Relaxed point defects in YP2In (P3m1)

Each is one defect in a periodic cell, named by the atoms that it adds and removes. Nearby atoms may have rearranged, and its site needn't be the most stable one. Unless it was free, the lattice is the bulk crystal's, which may come from another functional.

One In vacancy (In17P36Y18), relaxed in r2SCAN+rVV10:
71
Lattice="-12.2889 0 0 6.1444 -10.6425 0 -18.4333 10.6425 13.5836" pbc="T T T"
Y -6.143 -10.54 0.054
P -2.016 -8.184 1.678
P 2.018 -8.184 1.678
P -6.144 -8.085 1.67
P -8.238 -4.592 1.731
P -4.05 -4.593 1.731
P -10.26 -1.159 1.678
P -2.027 -1.158 1.679
P 0.001 -4.664 1.752
P -6.143 -1.108 1.762
In -6.144 -5.684 2.75
In -10.241 -5.907 2.893
In -2.046 -5.908 2.893
In -12.288 -2.236 2.889
In -8.271 -2.19 2.911
In -4.016 -2.191 2.91
In -6.143 1.328 2.879
In -12.287 1.971 4.11
P -6.143 -6.085 5.223
P -10.237 -5.958 5.35
P -2.049 -5.958 5.35
P -12.288 -2.421 5.346
P -8.172 -2.45 5.348
P -4.114 -2.45 5.348
P -14.324 1.087 5.262
P -10.251 1.087 5.263
P -6.143 1.135 5.335
Y -6.143 -3.657 6.646
Y -16.338 -0.038 6.615
Y -8.237 -0.038 6.615
Y -14.331 -3.592 6.671
Y -10.245 -3.592 6.67
Y -12.288 -0.069 6.735
Y -14.367 3.433 6.657
Y -10.208 3.433 6.658
Y -18.432 3.493 6.662
P -18.432 -1.233 8.48
P -14.344 -1.223 8.543
P -10.231 -1.222 8.543
P -20.476 2.305 8.53
P -16.388 2.305 8.53
P -12.288 2.348 8.542
P -22.547 5.859 8.523
P -18.432 5.877 8.532
P -14.318 5.859 8.523
In -16.401 -2.411 9.692
In -12.287 -2.409 9.712
In -8.174 -2.411 9.692
In -18.432 1.103 9.711
In -14.331 1.141 9.722
In -10.244 1.142 9.722
In -20.486 4.677 9.675
In -16.378 4.677 9.675
In -12.288 4.681 9.748
P -20.474 4.801 12.115
P -16.392 4.8 12.116
P -26.631 8.385 12.135
P -22.522 8.386 12.135
P -18.433 8.409 12.149
P -18.433 1.219 12.156
P -22.554 1.265 12.167
P -14.311 1.266 12.167
P -24.576 4.786 12.197
Y -18.433 3.599 13.529
Y -24.577 7.206 13.468
Y -20.467 7.194 13.492
Y -16.398 7.193 13.491
Y -20.528 0.095 13.579
Y -16.337 0.095 13.58
Y -22.494 3.604 13.581
Y -14.371 3.605 13.58
